Crystal record: WSBr2I2 (P1)

This crystal was derived from WOBr2I2 (C2/m; itself a constructed crystal) by rearranging the Br and I atoms into a pattern of space group P1, then replacing O by S.

How was it computed?
Structure relaxed by rev-vdW-DF2 in the program VASP. Also run on that structure: the hybrid HSE06 (VASP).

Computing times, on virtual CPUs of a shared Intel Xeon server
Method | k-points | One run
rev-vdW-DF2 (VASP) | 4×4×4 | 2.7 min on 12 CPUs
MS-B86bl (VASP) | 4×4×4 | 4 min on 6 CPUs
M05-2X (VASP) | 2×2×2 | 4.4 min on 16 CPUs
HSE06 (VASP) | 3×3×3 | 19 min on 16 CPUs
One run is the wall time to compute the 12-atom cell from scratch, at fixed geometry with those k-points, plus any analysis of its bands, orbitals and charges, which differs between methods. Semilocal runs correct the energies, forces and stresses of HSE06 (VASP) for a coarse k-mesh, and a single run's time leaves them out.

The cell's proportions changed by 51% as it relaxed. Spin-orbit coupling is left out of the properties listed below, though the crystal holds I and W. The formation energy's elemental references include the Br2 molecule, the I2 molecule and the S8 molecule. The HSE06 k-mesh is coarse, which can put its gap about 0.05 eV off.

What does the calculation predict?
Band gap (eV): rev-vdW-DF2 gives 0.71, HSE06 gives 1.38
Formation energy (eV/atom): rev-vdW-DF2 gives −0.574
Volume per atom (Å³): rev-vdW-DF2 gives 33.88
Harmonic-mean electron mass (m_e): rev-vdW-DF2 gives 1.442, HSE06 gives 1.539

In rev-vdW-DF2 the gap is indirect; the valence edge is mainly I p; the conduction edge is mainly W d. M05-2X typically makes a semiconductor's gap 2.1 eV too wide. The hybrid M05-2X in the program VASP disagrees on the band gap, giving 4.06 eV. r2SCAN+rVV10 in the program VASP has no result, as its relaxation didn't settle in 14 steps.

Where are the atoms?
The crystal is triclinic (P1). Its primitive cell in extended XYZ format, in Å:
12
Lattice="6.3183 -2.3219 0.067 0.3761 2.7022 6.2518 -0.1727 -10.2954 -0.1348" pbc="T T T"
S 6.139 -4.996 0.688
S 0.371 -5.099 5.509
Br 2.049 -10.258 0.962
Br 2.024 -5.405 1.161
Br 5.305 -1.815 2.205
Br 1.538 -1.98 4.163
I 4.376 0.033 5.332
I 4.399 -4.632 4.855
I 4.911 -8.152 2.135
I 1.377 -8.176 3.852
W 0.303 -7.136 6.049
W -0.067 -4.702 0.059